Relaxed structures from a DFT study of HF adsorbed on zinc-blende ZnS(110), with one H2S for each top Zn, a third of them split into SH and H

They can include metastable forms and reference structures, such as a clean host or a free molecule. Learned potentials proposed many of the starting structures, and made any amorphous part.

A slab (FH13S36Zn30), relaxed in r2SCAN+rVV10 with the first 24 atoms held:
80
Lattice="11.3905 0 0 0 10.7391 0 0 0 27" pbc="T T F"
S 1.895 3.932 5.009
S 5.694 3.935 5.002
S 9.492 3.94 5
S 1.895 9.301 5.009
S 5.688 9.309 5
S 9.487 9.304 5.002
Zn 0.001 4.998 5.58
Zn 3.793 4.993 5.576
Zn 7.592 4.996 5.572
Zn 3.789 10.368 5.58
Zn 7.589 10.366 5.572
Zn 11.387 10.363 5.576
Zn 5.689 2.686 6.943
Zn 9.492 2.686 6.937
Zn 5.689 8.055 6.937
Zn 9.491 8.056 6.943
Zn 1.89 2.691 6.958
Zn 1.901 8.06 6.958
S 3.791 1.343 7.074
S 7.591 1.341 7.067
S 11.386 1.336 7.069
S -0.001 6.712 7.073
S 3.794 6.706 7.069
S 7.59 6.71 7.067
S 1.9 4.02 8.912
S 5.71 4.02 8.898
S 9.487 4.011 8.911
S 9.484 9.348 8.936
S 1.884 9.367 8.925
S 5.687 9.352 8.922
Zn 3.8 5.361 8.986
Zn 7.614 5.381 8.984
Zn 11.381 5.365 8.991
Zn 3.8 10.707 8.976
Zn 7.589 10.709 8.975
Zn 11.36 10.713 8.955
Zn 5.691 2.608 10.723
S 3.786 1.326 10.846
S 11.367 1.399 10.769
Zn 1.909 2.729 10.838
Zn 1.908 7.962 10.773
S 7.599 1.309 10.865
Zn 9.442 2.745 10.866
S 3.8 6.663 10.899
S 7.598 6.734 10.865
S 11.383 6.672 10.909
Zn 5.679 8.091 10.894
Zn 9.518 8.095 10.917
Zn 11.338 10.675 12.497
S 5.609 4.104 12.571
S 2.003 9.549 12.56
Zn 11.33 5.164 12.703
Zn 7.659 5.331 12.689
Zn 7.675 10.579 12.683
Zn 4.069 0.136 12.838
S 1.812 3.84 12.844
S 9.411 3.912 12.847
S 5.761 9.326 12.825
Zn 3.551 5.366 12.856
S 9.593 9.317 12.884
H 5.514 3.24 13.613
H 0.936 2.22 13.721
H 1.871 8.864 13.717
F 0.422 1.439 14.007
H 6.899 7.787 14.033
H 8.351 2.289 14.146
H 4.16 7.703 14.154
H 10.924 7.648 14.285
S 7.8 1.175 14.724
S 4.042 1.447 14.692
H 6.51 1.617 14.661
S 7.376 6.674 14.685
H 1.29 6.763 14.742
S 11.341 6.452 14.771
S 3.644 6.612 14.759
H 6.091 6.288 14.95
H 4.598 0.509 15.48
H 2.041 10.736 15.747
S 1.226 9.758 16.2
H 2.256 8.922 16.422
